Relaxed surfaces of Pr4OsAg (F-43m)

Miller indices refer to the conventional cell with roughly a = 14.1 Å. A slab's termination, or an adsorbate's site, needn't be the most stable one. Unless it was free, the lattice is the bulk crystal's, which may come from another functional.

A (111) slab with S added as an adsorbate (8 Ag, 8 Os, 32 Pr and 1 S atoms), relaxed in RPBE with the first 24 atoms held:
49
Lattice="10.0857 0 0 -5.0429 8.7345 0 0 0 30.277" pbc="T T F"
Pr 1.896 1.095 6.582
Pr 8.19 1.095 6.582
Pr 5.043 6.545 6.582
Ag 5.043 2.911 7.508
Pr -1.963 4.69 7.85
Pr 1.963 4.69 7.85
Pr 0 8.09 7.85
Os 0 2.58 8.219
Os -2.808 7.444 8.219
Os 2.808 7.444 8.219
Pr 0 0 9.639
Pr 3.122 1.803 9.913
Pr 6.963 1.803 9.913
Pr 5.043 5.129 9.913
Pr 0 3.597 10.956
Pr -1.928 6.936 10.956
Pr 1.928 6.936 10.956
Ag 1.636 0.944 12.831
Ag 8.45 0.944 12.831
Os 0 5.823 12.799
Ag 5.043 6.846 12.831
Pr 5.043 0.689 13.012
Pr 3.118 4.023 13.012
Pr 6.968 4.023 13.012
Pr 0 3.55 14.74
Pr -1.97 6.96 14.76
Pr 1.97 6.96 14.76
Ag 0 0.024 15.551
Pr 3.13 1.785 16.038
Pr 6.956 1.785 16.038
Pr 5.043 5.185 16.031
Os -2.28 4.498 16.392
Os 2.28 4.498 16.392
Os 0 8.444 16.407
Pr 0 5.832 17.796
Pr 0 2.188 18.191
Pr -3.178 7.687 18.25
Pr 3.178 7.687 18.25
Pr 3.08 4.052 19.147
Pr 7.006 4.052 19.147
Pr 5.043 0.627 19.274
Ag 0 4.004 20.797
Ag -1.649 6.615 20.779
Ag 1.649 6.615 20.779
Os 5.043 3.015 20.986
Pr 5.043 5.868 21.49
Pr 2.439 1.438 21.6
Pr 7.647 1.438 21.6
S 5.043 0.961 22.41

A (111) slab with S added as an adsorbate (8 Ag, 8 Os, 32 Pr and 1 S atoms), relaxed in RPBE with the first 24 atoms held:
49
Lattice="10.0857 0 0 -5.0429 8.7345 0 0 0 30.277" pbc="T T F"
Pr 1.896 1.095 6.582
Pr 8.19 1.095 6.582
Pr 5.043 6.545 6.582
Ag 5.043 2.911 7.508
Pr -1.963 4.69 7.85
Pr 1.963 4.69 7.85
Pr 0 8.09 7.85
Os 0 2.58 8.219
Os -2.808 7.444 8.219
Os 2.808 7.444 8.219
Pr 0 0 9.639
Pr 3.122 1.803 9.913
Pr 6.963 1.803 9.913
Pr 5.043 5.129 9.913
Pr 0 3.597 10.956
Pr -1.928 6.936 10.956
Pr 1.928 6.936 10.956
Ag 1.636 0.944 12.831
Ag 8.45 0.944 12.831
Os 0 5.823 12.799
Ag 5.043 6.846 12.831
Pr 5.043 0.689 13.012
Pr 3.118 4.023 13.012
Pr 6.968 4.023 13.012
Pr 0 3.555 14.76
Pr -1.964 6.957 14.76
Pr 1.964 6.957 14.76
Ag 0 0 15.614
Pr 3.086 1.781 16.04
Pr 7 1.781 16.04
Pr 5.043 5.171 16.04
Os -2.29 4.501 16.397
Os 2.29 4.501 16.397
Os 0 8.468 16.397
Pr 0 5.823 17.798
Pr 0 2.138 18.283
Pr -3.191 7.666 18.283
Pr 3.191 7.666 18.283
Pr 5.043 0.648 19.171
Pr 3.083 4.043 19.171
Pr 7.003 4.043 19.171
S 0 0 20.403
Ag 0 4.042 20.821
Ag -1.543 6.714 20.821
Ag 1.542 6.714 20.821
Os 5.043 2.912 20.861
Pr 2.374 1.371 21.47
Pr 7.711 1.371 21.47
Pr 5.043 5.993 21.47

A (100) slab (8 Ag, 8 Os and 32 Pr atoms), relaxed in r2SCAN+rVV10 with the first 17 atoms held:
48
Lattice="9.8569 0 0 0 9.8569 0 0 0 28.6658" pbc="T T F"
Pr 3.049 3.049 12.353
Pr 6.808 3.049 12.353
Pr 3.049 6.808 12.353
Pr 6.808 6.808 12.353
Pr 4.928 0 13.149
Pr 0 1.928 13.716
Pr 0 7.929 13.716
Os 2.211 0 13.916
Os 7.646 0 13.916
Ag 1.538 4.928 14.75
Ag 8.319 4.928 14.75
Pr 4.928 4.928 15.011
Pr 3.028 1.901 15.837
Pr 6.829 1.901 15.837
Pr 3.028 7.956 15.837
Pr 6.829 7.956 15.837
Pr 0 0 16.664
Pr 0 0 8.246
Ag 3.459 0 8.288
Ag 6.398 0 8.288
Pr 1.989 3.005 8.798
Pr 7.868 3.005 8.798
Pr 1.989 6.851 8.798
Pr 7.868 6.851 8.798
Pr 4.928 4.928 9.81
Ag 4.928 1.717 10.107
Ag 4.928 8.14 10.107
Os 0 2.102 10.49
Os 0 7.755 10.49
Pr 2.004 0 10.99
Pr 7.853 0 10.99
Pr 0 4.928 11.371
Ag 0 3.314 16.848
Ag 0 6.543 16.848
Os 4.928 2.659 17.808
Pr 2.971 4.928 17.755
Pr 6.886 4.928 17.755
Os 4.928 7.198 17.808
Pr 4.928 0 18.591
Pr 1.934 2.145 19.366
Pr 7.923 2.145 19.366
Pr 1.934 7.712 19.366
Pr 7.923 7.712 19.366
Os 2.586 4.928 20.452
Os 7.271 4.928 20.452
Pr 4.928 3.235 20.801
Pr 4.928 6.622 20.801
Pr 0 4.928 21.157

A (111) slab (8 Ag, 8 Os and 32 Pr atoms), relaxed in r2SCAN+rVV10 with the first 20 atoms held:
48
Lattice="9.8569 0 0 -4.9285 8.5364 0 0 0 29.954" pbc="T T F"
Pr 0 3.496 12.131
Pr -1.901 6.788 12.131
Pr 1.901 6.788 12.131
Os 0 5.691 13.907
Ag 1.538 0.888 13.975
Ag 8.319 0.888 13.975
Ag 4.928 6.76 13.975
Pr 4.928 0.675 14.126
Pr 3.049 3.931 14.126
Pr 6.808 3.931 14.126
Pr 0 3.465 15.828
Pr -1.928 6.804 15.828
Pr 1.928 6.804 15.828
Ag 0 0 16.487
Pr 3.028 1.748 17.075
Pr 6.829 1.748 17.075
Pr 4.928 5.04 17.075
Os -2.211 4.414 17.518
Os 2.211 4.414 17.518
Os 0 8.244 17.518
Pr 1.889 1.091 7.793
Pr 7.968 1.091 7.793
Pr 4.928 6.355 7.793
Ag 4.928 2.845 8.796
Pr -1.945 4.568 9.057
Pr 1.945 4.568 9.057
Pr 0 7.937 9.057
Os 0 2.543 9.426
Os -2.726 7.265 9.426
Os 2.726 7.265 9.426
Pr 0 0 10.832
Pr 3.036 1.753 11.121
Pr 6.82 1.753 11.121
Pr 4.928 5.03 11.121
Pr 0 5.691 18.879
Pr 0 2.1 19.288
Pr -3.11 7.486 19.288
Pr 3.11 7.486 19.288
Pr 4.928 0.607 20.183
Pr 2.99 3.965 20.183
Pr 6.867 3.965 20.183
Ag 0 3.959 21.76
Ag -1.5 6.557 21.76
Ag 1.5 6.557 21.76
Os 4.928 2.845 21.925
Pr 2.477 1.43 22.565
Pr 7.38 1.43 22.565
Pr 4.928 5.676 22.565

A (311) slab (12 Ag, 12 Os and 48 Pr atoms), relaxed in r2SCAN+rVV10 with the first 28 atoms held:
72
Lattice="9.8569 0 0 -4.9285 16.3459 0 0 0 28.0008" pbc="T T F"
Os 4.928 10.096 11.815
Pr 0 13.021 11.983
Pr -3.028 15.093 12.046
Pr 3.028 15.093 12.046
Ag 3.39 1.95 12.353
Ag 6.467 1.95 12.353
Pr 0 1.838 12.589
Pr 4.928 5.105 12.697
Pr 0 7.09 13.007
Pr -1.88 10.188 13.586
Pr 1.88 10.188 13.586
Os 2.718 6.763 13.7
Os 7.139 6.763 13.7
Pr 4.928 12.228 13.667
Ag 0 15.977 13.665
Os 4.928 15.013 14.132
Pr 4.928 8.592 14.341
Pr 1.901 4.225 14.628
Pr 7.956 4.225 14.628
Ag 4.928 2.413 14.976
Pr -1.88 13.588 15.189
Pr 1.88 13.588 15.189
Pr 1.928 0.581 15.256
Pr 7.929 0.581 15.256
Os 0 2.666 16.018
Pr 4.928 5.592 16.186
Pr -1.901 7.663 16.249
Pr 1.901 7.663 16.249
Pr 2.837 6.294 7.872
Pr 7.02 6.294 7.872
Pr 0 3.948 8.092
Pr 0 13.166 8.26
Pr 4.928 9.254 8.589
Ag -1.458 9.254 8.658
Ag 1.458 9.254 8.658
Pr 4.928 14.289 8.672
Pr 1.876 0.993 9.137
Pr 7.981 0.993 9.137
Pr 4.928 3.463 9.329
Ag 0 6.76 9.575
Os -2.142 14.467 9.576
Os 2.142 14.467 9.576
Os 4.928 6.269 9.692
Pr -2.947 11.71 10.368
Pr 2.947 11.71 10.368
Pr 0 16.203 10.408
Ag 0 10.022 10.94
Pr 1.949 4.502 11.024
Pr 7.908 4.502 11.024
Pr 2.972 7.999 11.099
Pr 6.885 7.999 11.099
Pr 0 10.793 16.43
Ag 3.373 10.849 16.397
Ag 6.484 10.849 16.397
Pr 4.928 14.142 16.897
Pr 0 15.531 17.413
Pr 2.985 2.593 17.793
Pr 6.872 2.593 17.793
Pr 0 4.799 17.759
Ag 4.928 8.445 17.849
Os -2.669 15.838 17.836
Os 2.669 15.838 17.836
Os 0 7.844 18.43
Pr 0 0.895 18.729
Ag 4.928 11.439 18.685
Os 0 12.2 18.741
Pr -1.877 9.99 19.208
Pr 1.877 9.99 19.208
Pr 2.629 6.415 19.341
Pr 7.228 6.415 19.341
Pr -2.346 13.576 19.374
Pr 2.346 13.576 19.374

A (110) slab (12 Ag, 12 Os and 48 Pr atoms), relaxed in r2SCAN+rVV10 with the first 24 atoms held:
72
Lattice="9.8569 0 0 0 13.9398 0 0 0 28.8074" pbc="T T F"
Pr 0 0.797 12.708
Pr 4.928 2.658 12.708
Os 2.718 5.407 12.708
Os 7.139 5.407 12.708
Pr 0 6.173 12.708
Pr 3.001 8.333 12.708
Pr 6.856 8.333 12.708
Pr 4.928 11.281 12.708
Ag 1.538 11.542 12.708
Ag 8.319 11.542 12.708
Ag 0 9.367 14.247
Pr 3.049 0 14.588
Pr 6.808 0 14.588
Pr 1.901 3.485 14.609
Pr 7.956 3.485 14.609
Pr 4.928 5.607 14.636
Os 4.928 8.533 14.919
Os 0 1.563 15.426
Pr 3.028 10.455 15.736
Pr 6.829 10.455 15.736
Pr 0 12.577 15.709
Pr 1.88 6.97 15.757
Pr 7.977 6.97 15.757
Ag 4.928 2.397 16.099
Pr 0 11.647 6.743
Pr 4.928 12.583 7.418
Pr 2.043 1.322 7.457
Pr 7.814 1.322 7.457
Pr 4.928 7.491 7.627
Pr 0 4.383 7.884
Ag 3.423 4.505 8.15
Ag 6.434 4.505 8.15
Os 2.245 12.571 8.183
Os 7.612 12.571 8.183
Os 0 1.917 9.319
Ag 4.928 2.288 9.334
Pr 2.895 10.306 9.635
Pr 6.962 10.306 9.635
Pr 1.967 6.913 9.827
Pr 7.89 6.913 9.827
Pr 0 12.801 9.951
Os 4.928 8.277 10.224
Pr 3.176 13.895 10.687
Pr 6.681 13.895 10.687
Pr 1.904 3.356 10.78
Pr 7.953 3.356 10.78
Pr 4.928 5.486 10.816
Ag 0 9.327 11.285
Pr 1.953 1.421 17.594
Pr 7.904 1.421 17.594
Ag 3.327 4.533 17.609
Ag 6.53 4.533 17.609
Pr 4.928 7.633 17.574
Pr 0 9.559 17.569
Pr 4.928 13.065 17.616
Pr 0 4.341 17.707
Os 2.231 12.382 17.815
Os 7.626 12.382 17.815
Ag 4.928 2.164 19.109
Pr 0 12.556 19.547
Pr 1.983 6.943 19.636
Pr 7.873 6.943 19.636
Pr 3.116 10.258 19.575
Pr 6.741 10.258 19.575
Os 0 1.665 19.852
Os 4.928 7.814 20.164
Pr 4.928 5.078 20.32
Pr 2.927 13.925 20.457
Pr 6.93 13.925 20.457
Ag 0 9.411 20.575
Pr 1.841 3.377 20.725
Pr 8.016 3.377 20.725

A (331) slab (16 Ag, 16 Os and 64 Pr atoms), relaxed in r2SCAN+rVV10 with the first 41 atoms held:
96
Lattice="9.8569 0 0 4.9285 21.4827 0 0 0 28.0869" pbc="T T F"
Pr 1.901 4.087 11.709
Pr 7.956 4.087 11.709
Ag 8.319 12.365 11.711
Ag 11.395 12.365 11.711
Pr 4.928 12.111 11.771
Pr 4.928 20.598 11.751
Pr 7.956 18.527 12.211
Pr 11.758 18.527 12.211
Pr 3.001 9.241 12.447
Pr 6.856 9.241 12.447
Pr 3.049 0.699 12.529
Pr 6.808 0.699 12.529
Pr 9.857 7.139 12.943
Pr 6.808 15.13 12.99
Pr 12.906 15.13 12.99
Os 2.718 6.393 13.119
Os 7.139 6.393 13.119
Os 9.857 16.844 13.447
Pr 4.928 3.718 13.749
Ag 9.857 10.601 13.707
Ag 4.928 17.81 13.911
Pr 9.857 1.906 14.176
Pr 9.857 14.06 14.394
Os 4.928 9.944 14.553
Pr 4.928 7.03 14.949
Pr 3.028 12.001 14.907
Pr 6.829 12.001 14.907
Ag 6.467 20.28 14.909
Ag 13.247 20.28 14.909
Pr 9.857 20.026 14.969
Pr 1.901 4.959 15.409
Pr 7.956 4.959 15.409
Pr 7.929 17.156 15.645
Pr 11.785 17.156 15.645
Pr 7.977 8.614 15.727
Pr 11.737 8.614 15.727
Pr 4.928 15.054 16.141
Pr 3.049 1.562 16.189
Pr 6.808 1.562 16.189
Os 7.646 14.308 16.317
Os 12.068 14.308 16.317
Pr 4.928 7.146 7.776
Pr 4.928 19.806 8.091
Os 9.857 15.031 8.5
Pr 8.024 17.428 8.516
Pr 11.69 17.428 8.516
Pr 9.857 4.114 8.672
Pr 9.857 12.314 8.827
Ag 3.424 4.449 8.95
Ag 6.433 4.449 8.95
Pr 3.085 10.548 8.992
Pr 6.772 10.548 8.992
Pr 2.012 1.255 9.209
Pr 7.845 1.255 9.209
Pr 6.926 14.191 9.255
Pr 12.788 14.191 9.255
Pr 9.857 20.545 9.677
Pr 1.883 7.255 9.883
Pr 7.974 7.255 9.883
Os 7.087 19.83 9.91
Os 12.627 19.83 9.91
Os 4.928 8.788 10.05
Pr 4.928 17.235 10.544
Ag 4.928 2.532 10.634
Ag 9.857 9.82 10.841
Os 9.857 2.084 11.073
Pr 9.857 15.387 11.085
Pr 4.928 6.122 11.244
Os 9.857 3.509 16.831
Ag 4.928 4.156 16.917
Ag 4.928 18.351 16.901
Pr 9.857 11.348 17.013
Pr 9.857 0.419 17.31
Pr 4.928 9.669 17.27
Ag 3.372 6.698 17.894
Ag 6.485 6.698 17.894
Os 9.857 17.768 17.855
Pr 9.857 6.681 18.04
Pr 9.857 14.776 18.056
Pr 7.941 19.823 18.252
Pr 11.773 19.823 18.252
Pr 3.057 12.651 18.701
Pr 6.8 12.651 18.701
Pr 7.053 16.417 18.756
Pr 12.661 16.417 18.756
Os 2.291 0.924 18.996
Os 7.566 0.924 18.996
Pr 1.95 3.717 18.974
Pr 7.907 3.717 18.974
Ag 4.928 4.971 19.557
Pr 4.928 1.553 19.686
Os 4.928 10.621 19.683
Pr 2.539 9.171 19.821
Pr 7.318 9.171 19.821
Ag 9.857 11.605 19.915
Pr 9.857 0.593 20.667

A (210) slab (16 Ag, 16 Os and 64 Pr atoms), relaxed in r2SCAN+rVV10 with the first 33 atoms held:
96
Lattice="13.9398 0 0 -6.9699 15.5852 0 0 0 27.9217" pbc="T T F"
Pr 1.363 0.61 11.88
Pr 0 3.856 11.979
Os 12.376 0.699 12.149
Ag 2.397 9.451 12.096
Pr 10.455 2.761 12.323
Pr 0 14.396 12.429
Os 8.533 8.332 12.469
Pr 5.607 8.063 12.559
Pr -3.485 13.314 12.812
Ag 4.573 11.396 13.069
Pr -2.658 6.234 13.168
Pr 2.658 6.234 13.168
Ag 4.573 1.072 13.268
Pr 3.485 14.739 13.525
Pr 5.607 4.405 13.778
Os 8.533 4.137 13.868
Pr 6.97 13.657 13.908
Pr -3.485 9.708 14.014
Ag 2.397 3.018 14.241
Os -1.563 11.769 14.188
Pr 0 8.612 14.357
Pr 1.363 11.859 14.457
Pr 7.767 1.559 14.727
Pr 13.143 1.559 14.727
Pr 8.333 6.844 14.997
Pr 6.97 10.09 15.097
Ag 2.397 0.099 15.213
Os 5.407 6.933 15.266
Pr 3.485 8.995 15.44
Pr 0 5.045 15.546
Os 1.563 14.566 15.586
Pr -1.363 14.297 15.676
Pr 10.455 3.963 15.929
Pr 3.501 12.758 7.732
Pr -5.732 15.271 8.132
Pr 6.97 11.997 8.259
Os 5.293 14.483 8.261
Pr 1.035 4.469 8.384
Pr 6.219 4.383 8.504
Ag 9.31 5.961 8.49
Pr 1.679 9.886 8.918
Pr 0.037 12.972 8.926
Os -0.978 10.106 9.179
Pr -3.295 12.08 9.176
Pr 12.59 1.745 9.426
Ag 9.357 3.264 9.372
Pr 6.964 8.069 9.404
Os 1.568 2.151 9.537
Pr 3.502 7.032 9.682
Pr 2.68 15.57 9.847
Pr 4.284 0.147 9.958
Ag 11.633 5.075 10.104
Pr -3.387 8.532 10.224
Ag 4.689 10.41 10.226
Os -5.312 13.506 10.43
Pr -0.081 7.4 10.669
Pr 5.584 13.666 10.837
Pr 3.527 3.545 10.918
Os 5.535 5.657 10.855
Ag 2.389 12.365 11.12
Pr 6.967 2.319 11.349
Pr 8.382 5.637 11.383
Pr 7.89 10.916 11.568
Pr -0.723 10.818 11.692
Ag 4.636 2.009 16.001
Pr 4.407 12.443 16.205
Pr -4.214 12.589 16.234
Ag -2.282 7.279 16.284
Pr 3.505 5.196 16.719
Pr -1.408 10.652 16.847
Pr 6.931 4.193 16.965
Pr 10.828 0.402 17.12
Ag 9.34 9.285 17.21
Pr 1.219 2.201 17.272
Os 1.589 10.424 17.271
Os 12.194 2.931 17.791
Pr 6.208 7.674 17.842
Pr 7.368 14.508 17.81
Pr 0.896 7.756 17.911
Pr 7.319 0.6 18.03
Ag 9.423 6.363 17.977
Pr 1.467 13.17 18.065
Os 1.081 4.913 18.184
Os -1.548 13.127 18.422
Pr 7.174 11.036 18.526
Pr 4.029 0.205 18.625
Ag -2.422 8.571 18.88
Pr 3.656 10.255 19.013
Ag 4.735 13.463 19.091
Pr 9.696 3.206 19.211
Pr -1.476 5.394 19.187
Os 1.581 0.817 19.647
Pr -3.645 12.218 19.697
Pr -0.172 10.875 19.859
Pr 12.878 1.438 20.122
Pr 2.261 3.502 20.267

A (211) slab (16 Ag, 16 Os and 64 Pr atoms), relaxed in r2SCAN+rVV10 with the first 42 atoms held:
96
Lattice="9.8569 0 0 0 24.1445 0 0 0 26.6493" pbc="T T F"
Pr 1.901 15.636 11.43
Pr 7.956 15.636 11.43
Pr 1.88 21.655 11.418
Pr 7.977 21.655 11.418
Os 2.211 7.146 11.609
Os 7.646 7.146 11.609
Pr 3.001 0.787 12.065
Pr 6.856 0.787 12.065
Ag 0 2.64 12.109
Pr 3.028 4.484 12.081
Pr 6.829 4.484 12.081
Pr 3.049 10.537 12.093
Pr 6.808 10.537 12.093
Ag 3.39 18.736 12.29
Ag 6.467 18.736 12.29
Pr 0 12.532 12.528
Pr 0 18.586 12.503
Pr 0 8.835 12.559
Os 4.928 2.708 13.178
Ag 4.928 16.225 13.178
Pr 4.928 21.784 13.178
Os 0 15.194 13.471
Pr 0 23.684 13.829
Pr 0 5.559 13.853
Pr 3.028 7.588 14.276
Pr 6.829 7.588 14.276
Pr 3.049 13.607 14.264
Pr 6.808 13.607 14.264
Os 2.718 23.242 14.455
Os 7.139 23.242 14.455
Pr 1.88 2.489 14.939
Pr 7.977 2.489 14.939
Pr 1.928 16.883 14.911
Pr 7.929 16.883 14.911
Pr 1.901 20.581 14.926
Pr 7.956 20.581 14.926
Ag 4.928 18.736 14.954
Ag 1.538 10.688 15.136
Ag 8.319 10.688 15.136
Pr 4.928 10.537 15.349
Pr 4.928 0.787 15.404
Pr 4.928 4.484 15.373
Pr 2.099 4.899 7.881
Pr 7.758 4.899 7.881
Os 0 6.535 7.928
Pr 0 15.622 8.078
Pr 0 21.528 8.442
Pr 2.865 23.899 8.553
Pr 6.992 23.899 8.553
Os 2.679 15.33 8.964
Os 7.178 15.33 8.964
Pr 1.934 12.545 9.116
Pr 7.923 12.545 9.116
Pr 1.782 8.645 9.169
Pr 8.075 8.645 9.169
Pr 1.852 18.449 9.209
Pr 8.005 18.449 9.209
Ag 4.928 10.592 9.621
Pr 4.928 16.923 9.633
Pr 4.928 20.791 9.625
Ag 1.487 2.504 9.742
Pr 4.928 2.522 9.692
Ag 8.37 2.504 9.742
Os 0 10.784 10.32
Ag 0 24.127 10.331
Os 4.928 23.465 10.401
Pr 0 5.589 10.527
Pr 4.928 7.396 10.721
Pr 4.928 13.682 10.759
Ag 0 8.2 15.965
Pr 0 13.681 16
Os 0 18.657 16.454
Os 4.928 7.034 16.652
Pr 4.928 15.398 16.725
Pr 4.928 21.595 16.692
Pr 1.838 5.623 16.973
Pr 8.019 5.623 16.973
Os 2.283 15.165 17.141
Os 7.574 15.165 17.141
Pr 1.918 23.7 17.111
Pr 7.939 23.7 17.111
Ag 0 10.739 17.477
Ag 3.318 2.752 17.682
Ag 6.539 2.752 17.682
Pr 2.866 18.287 17.712
Pr 6.991 18.287 17.712
Pr 2.979 8.947 17.915
Pr 6.878 8.947 17.915
Os 4.928 10.95 18.016
Pr 0 2.623 18.185
Pr 0 20.591 18.232
Pr 2.754 12.673 18.252
Pr 7.103 12.673 18.252
Ag 4.928 0.416 18.373
Pr 0 16.273 18.407
Pr 4.928 5.379 18.86

A (310) slab (20 Ag, 20 Os and 80 Pr atoms), relaxed in r2SCAN+rVV10 with the first 44 atoms held:
120
Lattice="13.9398 0 0 0 22.0408 0 0 0 26.3538" pbc="T T F"
Os 12.376 12.236 11.199
Pr 10.455 10.17 11.319
Pr 6.97 21.2 11.291
Pr 1.363 12.362 11.453
Ag 9.367 16.257 11.661
Ag 4.573 1.516 11.801
Pr 5.607 4.888 11.835
Pr 0 9.134 11.813
Pr 3.485 20.183 11.823
Os 8.533 4.635 11.962
Os 1.563 15.202 12.188
Pr 6.97 10.702 12.336
Pr 12.577 14.949 12.315
Ag 11.542 18.32 12.348
Pr 10.455 21.695 12.327
Ag 2.397 3.58 12.489
Pr 8.333 7.474 12.697
Pr 3.485 9.666 12.831
Pr 0 20.677 12.859
Os 5.407 7.601 12.95
Pr 7.767 2.204 13.177
Pr 13.143 2.204 13.177
Pr 4.311 13.224 13.177
Pr 9.628 13.224 13.177
Os 5.407 18.848 13.404
Pr 0 5.772 13.495
Pr 3.485 16.783 13.523
Pr 8.333 18.975 13.657
Ag 2.397 0.828 13.865
Pr 10.455 4.754 14.027
Ag 11.542 8.128 14.005
Pr 12.577 11.5 14.039
Pr 6.97 15.746 14.018
Os 1.563 11.247 14.166
Os 8.533 21.814 14.392
Pr 3.485 6.266 14.531
Pr 0 17.315 14.54
Pr 5.607 21.561 14.519
Ag 4.573 2.892 14.553
Ag 9.367 10.192 14.693
Pr 1.363 14.087 14.901
Pr 10.455 16.279 15.035
Pr 6.97 5.249 15.063
Os 12.376 14.213 15.154
Pr 3.148 4.533 7.648
Pr 12.996 1.769 7.939
Pr 10.538 8.426 8.023
Pr 6.688 19.513 7.991
Ag 11.791 5.142 8.351
Pr 3.311 18.374 8.436
Pr 3.523 0.177 8.497
Pr 0.138 7.484 8.508
Pr 8.74 16.655 8.492
Os 5.972 16.896 8.513
Ag 2.377 12.3 8.632
Pr 7.827 10.985 8.776
Pr 13.177 11.053 8.779
Pr 9.694 21.969 8.896
Os 5.202 5.389 9.201
Pr 8.063 5.766 9.187
Pr 0.021 14.695 9.168
Pr 6.104 2.606 9.314
Pr 12.746 20.148 9.342
Pr 10.476 13.524 9.633
Os 3.115 2.849 9.754
Ag 2.323 9.618 9.754
Os 1.679 20.331 9.791
Pr 5.56 8.221 9.942
Os 8.564 8.6 9.943
Ag 11.624 16.875 9.931
Pr 3.543 15.082 10.043
Pr 0.311 4.144 10.16
Os 12.158 0.798 10.312
Ag 4.676 11.652 10.315
Ag 9.343 19.114 10.387
Pr 10.465 3.069 10.548
Pr 6.944 14.122 10.546
Pr 1.29 0.913 10.855
Pr 2.754 6.386 10.867
Pr 11.247 6.571 10.983
Pr 6.176 17.607 11.018
Pr 0.839 17.685 10.959
Pr 6.176 8.842 15.335
Pr 0.839 8.764 15.395
Pr 11.247 19.878 15.371
Pr 1.29 3.495 15.499
Pr 2.754 20.063 15.486
Pr 10.465 1.339 15.806
Pr 6.944 12.327 15.808
Os 12.158 3.61 16.042
Ag 9.343 7.335 15.967
Ag 4.676 14.796 16.038
Pr 0.311 0.264 16.194
Pr 3.543 11.367 16.31
Ag 11.624 9.574 16.422
Os 8.564 17.849 16.411
Pr 5.56 18.228 16.411
Os 3.115 1.559 16.6
Os 1.679 6.118 16.562
Ag 2.323 16.831 16.6
Pr 10.476 12.925 16.72
Pr 6.104 1.802 17.04
Pr 12.746 6.301 17.012
Pr 0.021 11.754 17.186
Pr 8.063 20.683 17.167
Os 5.202 21.06 17.153
Pr 9.694 4.48 17.458
Pr 13.177 15.396 17.575
Pr 7.827 15.464 17.578
Ag 2.377 14.149 17.722
Os 5.972 9.553 17.841
Pr 0.138 18.965 17.846
Pr 3.523 4.231 17.856
Pr 3.311 8.075 17.918
Pr 8.74 9.793 17.861
Ag 11.791 21.307 18.003
Pr 10.538 18.023 18.331
Pr 12.996 2.639 18.415
Pr 6.688 6.935 18.363
Pr 3.148 21.916 18.705

A (511) slab (16 Ag, 16 Os and 64 Pr atoms), relaxed in r2SCAN+rVV10 with the first 43 atoms held:
96
Lattice="9.8569 0 0 -4.9285 25.6091 0 0 0 25.5039" pbc="T T F"
Pr -3.028 19.986 10.659
Pr 3.028 19.986 10.659
Pr 4.928 11.599 11.08
Os 4.928 14.422 11.082
Pr 4.928 4.414 11.292
Pr 0 6.422 11.272
Pr 1.88 9.573 11.335
Pr 7.977 9.573 11.335
Ag 0 18.257 11.3
Ag 3.39 1.244 11.471
Ag 6.467 1.244 11.471
Pr 0 1.173 11.722
Pr -3.028 23.644 11.693
Pr 3.028 23.644 11.693
Pr -3.001 16.495 11.877
Pr 3.001 16.495 11.877
Os 2.718 6.214 12.01
Os 7.139 6.214 12.01
Pr 0 21.59 11.972
Pr 4.928 8.123 12.342
Os 4.928 18.677 12.286
Pr -1.88 13.191 12.358
Pr 1.88 13.191 12.358
Ag 0 24.782 13.145
Pr 1.901 3.862 13.342
Pr 7.956 3.862 13.342
Pr 4.928 21.084 13.763
Os 4.928 23.907 13.765
Ag 4.928 2.132 13.983
Pr 4.928 13.898 13.975
Pr 0 15.907 13.955
Pr -1.88 19.058 14.018
Pr 1.88 19.058 14.018
Ag 3.39 10.729 14.154
Ag 6.467 10.729 14.154
Pr 1.901 7.52 14.376
Pr 7.956 7.52 14.376
Pr 0 10.658 14.405
Pr 1.928 0.371 14.559
Pr 7.929 0.371 14.559
Pr 4.928 5.466 14.654
Os -2.718 15.699 14.693
Os 2.718 15.699 14.693
Pr 3.02 10.463 8.032
Pr 6.837 10.463 8.032
Pr 4.928 2.048 8.083
Ag 0 6.01 8.3
Pr 0 20.958 8.331
Pr 4.928 22.119 8.517
Pr -3.092 25.207 8.47
Pr 3.092 25.207 8.47
Os 4.928 4.522 8.598
Ag 0 8.904 8.902
Pr 3.04 14.211 9.019
Pr 6.817 14.211 9.019
Pr 3.1 6.877 9.139
Pr 6.757 6.877 9.139
Pr 4.928 17.392 9.086
Ag -1.559 17.319 9.197
Ag 1.559 17.319 9.197
Pr 0 12.197 9.398
Os -2.1 22.577 9.419
Os 2.1 22.577 9.419
Pr 1.981 3.563 9.535
Pr 7.876 3.563 9.535
Os 4.928 9.207 9.565
Pr 0 24.459 9.862
Ag 0 15.198 10.561
Os 0 2.542 15.035
Pr 4.928 17.632 14.999
Pr -1.908 22.831 15.153
Pr 1.908 22.831 15.153
Ag 4.928 8.395 15.784
Pr -1.779 13.364 16.094
Pr 1.779 13.364 16.094
Pr 0 4.869 16.333
Ag 4.928 11.934 16.283
Ag -3.376 20.197 16.495
Ag 3.376 20.197 16.495
Os 0 8.158 16.588
Pr 2.978 2.65 16.744
Pr 6.879 2.65 16.744
Pr 4.928 23.442 16.843
Os 0 10.648 17.05
Pr -1.862 17.077 16.974
Pr 1.862 17.077 16.974
Pr 0 20.343 17.036
Pr 4.928 14.914 17.094
Os -2.623 25.252 17.131
Os 2.623 25.252 17.131
Pr 2.682 10.122 17.238
Pr 7.175 10.122 17.238
Pr 0 24.907 17.585
Pr 2.313 6.762 17.761
Pr 7.544 6.762 17.761
Pr 0 1.152 17.859
